Relaxed structures: P-4m2 Si3Ge(210) [diamond structure (310)] on R-3m KNdS2(10-14)

3 cells of Si3Ge(210) on 4 of KNdS2(10-14), with [1-20] along [20-2-1]; the film is strained by +1.2% and +1.0% in the plane and −0.8% along its normal. The learned potential PET-MAD placed the film on the substrate, for up to three pairs of terminations. DFT then relaxed up to 6 Å on each side of the interface, with the rest of the substrate held and the rest of the film rigid, and the same atoms of each slab alone.

The interface (Ge39H18K24Nd24S48Si117), relaxed in r2SCAN+rVV10:
270
Lattice="0 8.7373 0 -16.6884 0 0 0 0 56" pbc="T T F"
S -16.686 1.05 7.562
S -12.514 1.05 7.562
S -8.342 1.05 7.562
S -4.17 1.05 7.562
K -14.599 7.376 7.62
K -10.427 7.376 7.62
K -6.254 7.376 7.62
K -2.082 7.376 7.62
Nd -14.603 2.894 7.82
Nd -10.431 2.894 7.82
Nd -6.259 2.894 7.82
Nd -2.087 2.894 7.82
S -12.516 4.919 7.86
S -8.344 4.919 7.86
S -4.171 4.919 7.86
S 0.001 4.919 7.86
S -14.603 3.065 10.63
S -10.431 3.065 10.63
S -6.259 3.065 10.63
S -2.087 3.065 10.63
K -12.517 0.676 10.744
K -8.345 0.676 10.744
K -4.173 0.676 10.744
K -0.001 0.676 10.744
Nd -12.518 5.086 10.73
Nd -8.346 5.086 10.73
Nd -4.174 5.086 10.73
Nd -0.002 5.086 10.73
S -14.606 7.044 10.889
S -10.434 7.044 10.889
S -6.262 7.044 10.889
S -2.09 7.044 10.889
S -12.516 5.183 13.664
S -8.344 5.183 13.664
S -4.172 5.183 13.664
S 0 5.183 13.664
K -14.602 2.761 13.821
K -10.43 2.761 13.821
K -6.258 2.761 13.821
K -2.086 2.761 13.821
Nd -14.602 7.129 13.821
Nd -10.43 7.129 13.821
Nd -6.258 7.129 13.821
Nd -2.086 7.129 13.821
S -12.516 0.339 13.978
S -8.344 0.339 13.978
S -4.172 0.339 13.978
S 0 0.339 13.978
S -14.602 7.175 16.678
S -10.43 7.175 16.678
S -6.258 7.175 16.678
S -2.086 7.175 16.678
Nd -12.516 0.384 16.836
Nd -8.344 0.384 16.836
Nd -4.172 0.384 16.836
Nd 0 0.384 16.836
K -12.516 4.753 16.836
K -8.344 4.753 16.836
K -4.172 4.753 16.836
K 0 4.753 16.836
S -14.602 2.331 16.993
S -10.43 2.331 16.993
S -6.258 2.331 16.993
S -2.086 2.331 16.993
S -16.677 0.482 19.72
S -12.546 0.472 19.729
S -8.355 0.455 19.693
S -4.159 0.468 19.673
Nd -6.309 2.397 19.814
Nd -2.089 2.422 19.827
Nd -10.432 2.402 19.897
Nd -14.572 2.456 19.883
S -4.178 4.362 19.915
K -14.564 6.804 19.896
K -6.327 6.773 19.871
K -2.121 6.806 19.852
K -10.394 6.806 19.962
S -8.377 4.33 20.142
S -0.001 4.427 20.071
S -12.483 4.394 20.271
S -6.235 2.39 22.597
K -4.199 0.115 22.742
S -10.423 2.344 22.693
S -14.642 2.527 22.71
S -2.108 2.517 22.674
Nd -4.317 4.378 22.706
K -0.05 0.157 22.872
Nd -0.074 4.346 22.907
S -6.322 6.222 22.932
Nd -8.262 4.222 23.042
S -14.532 6.409 23.14
K -12.55 0.137 23.152
Nd -12.407 4.199 23.173
S -10.197 6.484 23.151
K -8.139 0.129 23.291
S -2.353 6.395 23.373
Si -14.89 6.413 25.311
Si -9.514 6.416 25.275
Si -3.484 6.476 25.334
Si -5.38 8.121 25.62
Ge -4.678 4.345 25.704
Ge -15.831 4.237 25.809
Ge -10.403 4.208 25.764
Si -16.505 8.073 26.022
Si -10.969 8.004 26.245
Si -8.574 2.649 26.294
Si -14.057 2.686 26.419
Si -7.357 6.986 26.433
Si -12.979 6.92 26.697
Si -1.733 6.982 26.813
Si -3.447 2.842 26.992
Ge -4.576 0.783 27.442
Ge -15.52 0.989 27.418
Ge -10.009 1.041 27.442
Si -6.118 5.195 27.44
Si -11.616 5.164 27.58
Si -0.437 5.167 27.572
Si -7.451 3.438 28.266
Si -8.659 7.867 28.274
Si -12.994 3.449 28.383
Si -1.745 3.44 28.439
Si -14.256 7.911 28.406
Si -3.116 7.91 28.46
Ge -4.625 6.127 29.146
Si -0.361 1.694 29.185
Si -11.538 1.761 29.187
Si -6.014 1.756 29.172
Ge -15.687 6.126 29.229
Ge -10.121 6.13 29.2
Si -12.858 0.018 30.101
Si -1.734 0.014 30.127
Si -14.294 4.373 30.102
Si -8.713 4.363 30.055
Si -3.208 4.387 30.075
Si -7.335 8.736 30.065
Ge -15.686 2.618 30.936
Ge -10.123 2.618 30.936
Ge -4.561 2.618 30.936
Si -11.56 6.985 30.937
Si -5.997 6.985 30.937
Si -0.434 6.985 30.937
Si -14.262 0.87 31.795
Si -8.699 0.87 31.795
Si -3.136 0.87 31.795
Si -12.905 5.237 31.795
Si -7.342 5.237 31.795
Si -1.78 5.237 31.795
Si -11.56 3.49 32.654
Si -5.997 3.49 32.654
Si -0.434 3.49 32.654
Ge -15.686 7.861 32.653
Ge -10.123 7.861 32.653
Ge -4.561 7.861 32.653
Si -12.905 1.742 33.512
Si -7.342 1.742 33.512
Si -1.78 1.742 33.512
Si -14.262 6.113 33.512
Si -8.699 6.113 33.512
Si -3.136 6.113 33.512
Ge -15.686 4.366 34.37
Ge -10.123 4.366 34.37
Ge -4.561 4.366 34.37
Si -11.56 8.733 34.371
Si -5.997 8.733 34.371
Si -0.434 8.733 34.371
Si -14.262 2.618 35.229
Si -8.699 2.618 35.229
Si -3.136 2.618 35.229
Si -12.905 6.985 35.229
Si -7.342 6.985 35.229
Si -1.78 6.985 35.229
Ge -15.686 0.871 36.087
Ge -10.123 0.871 36.087
Ge -4.561 0.871 36.087
Si -11.56 5.238 36.088
Si -5.997 5.238 36.088
Si -0.434 5.238 36.088
Si -12.905 3.49 36.946
Si -7.342 3.49 36.946
Si -1.78 3.49 36.946
Si -14.262 7.86 36.946
Si -8.699 7.86 36.946
Si -3.136 7.86 36.946
Si -11.56 1.743 37.805
Si -5.997 1.743 37.805
Si -0.434 1.743 37.805
Ge -15.686 6.113 37.803
Ge -10.123 6.113 37.803
Ge -4.561 6.113 37.803
Si -14.262 4.365 38.663
Si -8.699 4.365 38.663
Si -3.136 4.365 38.663
Si -12.905 8.732 38.663
Si -7.342 8.732 38.663
Si -1.78 8.732 38.663
Ge -15.686 2.618 39.52
Ge -10.123 2.618 39.52
Ge -4.561 2.618 39.52
Si -11.56 6.985 39.522
Si -5.997 6.985 39.522
Si -0.434 6.985 39.522
Si -14.262 0.87 40.38
Si -8.699 0.87 40.38
Si -3.136 0.87 40.38
Si -12.905 5.237 40.38
Si -7.342 5.237 40.38
Si -1.78 5.237 40.38
Si -11.56 3.49 41.239
Si -5.997 3.49 41.239
Si -0.434 3.49 41.239
Ge -15.686 7.861 41.237
Ge -10.123 7.861 41.237
Ge -4.561 7.861 41.237
Si -12.906 1.744 42.092
Si -7.343 1.744 42.092
Si -1.781 1.744 42.092
Si -14.269 6.116 42.096
Si -8.706 6.116 42.096
Si -3.143 6.116 42.096
Si -11.556 0.003 42.954
Si -5.993 0.003 42.954
Si -0.431 0.003 42.954
Ge -15.68 4.371 42.957
Ge -10.118 4.371 42.957
Ge -4.555 4.371 42.957
Si -14.277 2.611 43.804
Si -8.714 2.611 43.804
Si -3.151 2.611 43.804
Si -12.903 6.992 43.815
Si -7.341 6.992 43.815
Si -1.778 6.992 43.815
Ge -15.682 0.854 44.668
Ge -10.119 0.854 44.668
Ge -4.556 0.854 44.668
Si -11.542 5.263 44.67
Si -5.979 5.263 44.67
Si -0.416 5.263 44.67
Si -12.832 3.461 45.454
Si -7.269 3.461 45.454
Si -1.706 3.461 45.454
Si -14.275 7.858 45.534
Si -8.712 7.858 45.534
Si -3.149 7.858 45.534
Si -11.539 1.742 46.365
Si -5.977 1.742 46.365
Si -0.414 1.742 46.365
Ge -15.783 6.226 46.405
Ge -10.22 6.226 46.405
Ge -4.658 6.226 46.405
H -13.666 3.936 46.592
H -8.103 3.936 46.592
H -2.541 3.936 46.592
Si -13.154 0.278 47.249
Si -7.591 0.278 47.249
Si -2.029 0.278 47.249
H -15.082 5.15 47.222
H -9.52 5.15 47.222
H -3.957 5.15 47.222
H -11.145 6.932 47.388
H -5.582 6.932 47.388
H -0.019 6.932 47.388
H -16.269 2.311 47.465
H -10.706 2.311 47.465
H -5.144 2.311 47.465
H -14.18 1.144 47.897
H -8.617 1.144 47.897
H -3.054 1.144 47.897
H -12.625 8.123 48.312
H -7.062 8.123 48.312
H -1.499 8.123 48.312

The strained slab of P-4m2 Si3Ge(210) [diamond structure (310)] alone (Ge39H18Si117), relaxed in r2SCAN+rVV10:
174
Lattice="0 8.7373 0 -16.6884 0 0 0 0 36" pbc="T T F"
Si -9.194 6.637 6.315
Ge -4.847 4.37 6.529
Ge -16.039 4.314 6.558
Si -16.596 8.283 6.758
Si -15.113 6.513 6.944
Si -3.875 6.558 6.925
Si -5.415 8.255 6.853
Ge -9.804 4.622 7.34
Si -10.819 7.975 7.306
Si -8.459 2.644 7.49
Si -7.297 7.075 7.711
Si -12.943 7.034 7.805
Si -1.731 7.095 7.768
Si -3.554 3.064 8.048
Si -14.707 3.014 8.053
Ge -15.68 0.891 8.556
Ge -4.531 0.938 8.58
Ge -10.011 1.072 8.581
Si -6.029 5.233 8.579
Si -0.472 5.263 8.605
Si -11.676 5.23 8.664
Si -12.965 3.495 9.547
Si -7.388 3.51 9.459
Si -1.793 3.543 9.529
Si -8.644 7.957 9.476
Si -3.08 7.988 9.527
Si -14.212 8 9.559
Si -11.525 1.774 10.335
Si -5.989 1.804 10.34
Si -0.421 1.782 10.34
Ge -15.709 6.217 10.307
Ge -10.111 6.182 10.331
Ge -4.59 6.218 10.289
Si -7.324 0.064 11.239
Si -8.697 4.423 11.204
Si -14.32 4.468 11.236
Si -3.189 4.472 11.224
Si -12.858 0.076 11.267
Si -1.746 0.064 11.265
Ge -15.678 2.686 12.08
Ge -10.115 2.686 12.08
Ge -4.552 2.686 12.08
Si -11.551 7.053 12.081
Si -5.988 7.053 12.081
Si -0.425 7.053 12.081
Si -14.253 0.938 12.939
Si -8.691 0.938 12.939
Si -3.128 0.938 12.939
Si -12.896 5.306 12.939
Si -7.334 5.306 12.939
Si -1.771 5.306 12.939
Si -11.551 3.558 13.798
Si -5.988 3.558 13.798
Si -0.425 3.558 13.798
Ge -15.678 7.929 13.797
Ge -10.115 7.929 13.797
Ge -4.552 7.929 13.797
Si -12.896 1.81 14.656
Si -7.334 1.81 14.656
Si -1.771 1.81 14.656
Si -14.253 6.181 14.656
Si -8.691 6.181 14.656
Si -3.128 6.181 14.656
Si -11.551 0.064 15.515
Si -5.988 0.064 15.515
Si -0.425 0.064 15.515
Ge -15.678 4.434 15.514
Ge -10.115 4.434 15.514
Ge -4.552 4.434 15.514
Si -14.253 2.686 16.373
Si -8.691 2.686 16.373
Si -3.128 2.686 16.373
Si -12.896 7.053 16.373
Si -7.334 7.053 16.373
Si -1.771 7.053 16.373
Ge -15.678 0.939 17.23
Ge -10.115 0.939 17.23
Ge -4.552 0.939 17.23
Si -11.551 5.306 17.232
Si -5.988 5.306 17.232
Si -0.425 5.306 17.232
Si -12.896 3.558 18.09
Si -7.334 3.558 18.09
Si -1.771 3.558 18.09
Si -14.253 7.928 18.09
Si -8.691 7.928 18.09
Si -3.128 7.928 18.09
Si -11.551 1.811 18.949
Si -5.988 1.811 18.949
Si -0.425 1.811 18.949
Ge -15.678 6.181 18.948
Ge -10.115 6.181 18.948
Ge -4.552 6.181 18.948
Si -12.896 0.063 19.807
Si -7.334 0.063 19.807
Si -1.771 0.063 19.807
Si -14.253 4.433 19.807
Si -8.691 4.433 19.807
Si -3.128 4.433 19.807
Ge -15.678 2.686 20.664
Ge -10.115 2.686 20.664
Ge -4.552 2.686 20.664
Si -11.551 7.053 20.666
Si -5.988 7.053 20.666
Si -0.425 7.053 20.666
Si -14.253 0.938 21.524
Si -8.691 0.938 21.524
Si -3.128 0.938 21.524
Si -12.896 5.306 21.524
Si -7.334 5.306 21.524
Si -1.771 5.306 21.524
Si -11.551 3.558 22.383
Si -5.988 3.558 22.383
Si -0.425 3.558 22.383
Ge -15.678 7.929 22.381
Ge -10.115 7.929 22.381
Ge -4.552 7.929 22.381
Si -12.898 1.812 23.236
Si -7.335 1.812 23.236
Si -1.772 1.812 23.236
Si -14.26 6.184 23.24
Si -8.698 6.184 23.24
Si -3.135 6.184 23.24
Si -11.548 0.071 24.098
Si -5.985 0.071 24.098
Si -0.422 0.071 24.098
Ge -15.672 4.439 24.101
Ge -10.109 4.439 24.101
Ge -4.546 4.439 24.101
Si -14.268 2.679 24.948
Si -8.705 2.679 24.948
Si -3.143 2.679 24.948
Si -12.895 7.06 24.959
Si -7.332 7.06 24.959
Si -1.769 7.06 24.959
Ge -15.673 0.922 25.812
Ge -10.11 0.922 25.812
Ge -4.547 0.922 25.812
Si -11.533 5.331 25.814
Si -5.97 5.331 25.814
Si -0.408 5.331 25.814
Si -12.823 3.529 26.598
Si -7.26 3.529 26.598
Si -1.697 3.529 26.598
Si -14.266 7.926 26.678
Si -8.703 7.926 26.678
Si -3.14 7.926 26.678
Si -11.531 1.81 27.509
Si -5.968 1.81 27.509
Si -0.405 1.81 27.509
Ge -15.775 6.294 27.549
Ge -10.212 6.294 27.549
Ge -4.649 6.294 27.549
H -13.658 4.004 27.736
H -8.095 4.004 27.736
H -2.532 4.004 27.736
Si -13.145 0.346 28.393
Si -7.583 0.346 28.393
Si -2.02 0.346 28.393
H -15.074 5.218 28.366
H -9.511 5.218 28.366
H -3.948 5.218 28.366
H -11.136 7 28.532
H -5.573 7 28.532
H -0.01 7 28.532
H -16.261 2.379 28.609
H -10.698 2.379 28.609
H -5.135 2.379 28.609
H -14.171 1.212 29.041
H -8.608 1.212 29.041
H -3.045 1.212 29.041
H -12.616 8.191 29.456
H -7.053 8.191 29.456
H -1.491 8.191 29.456
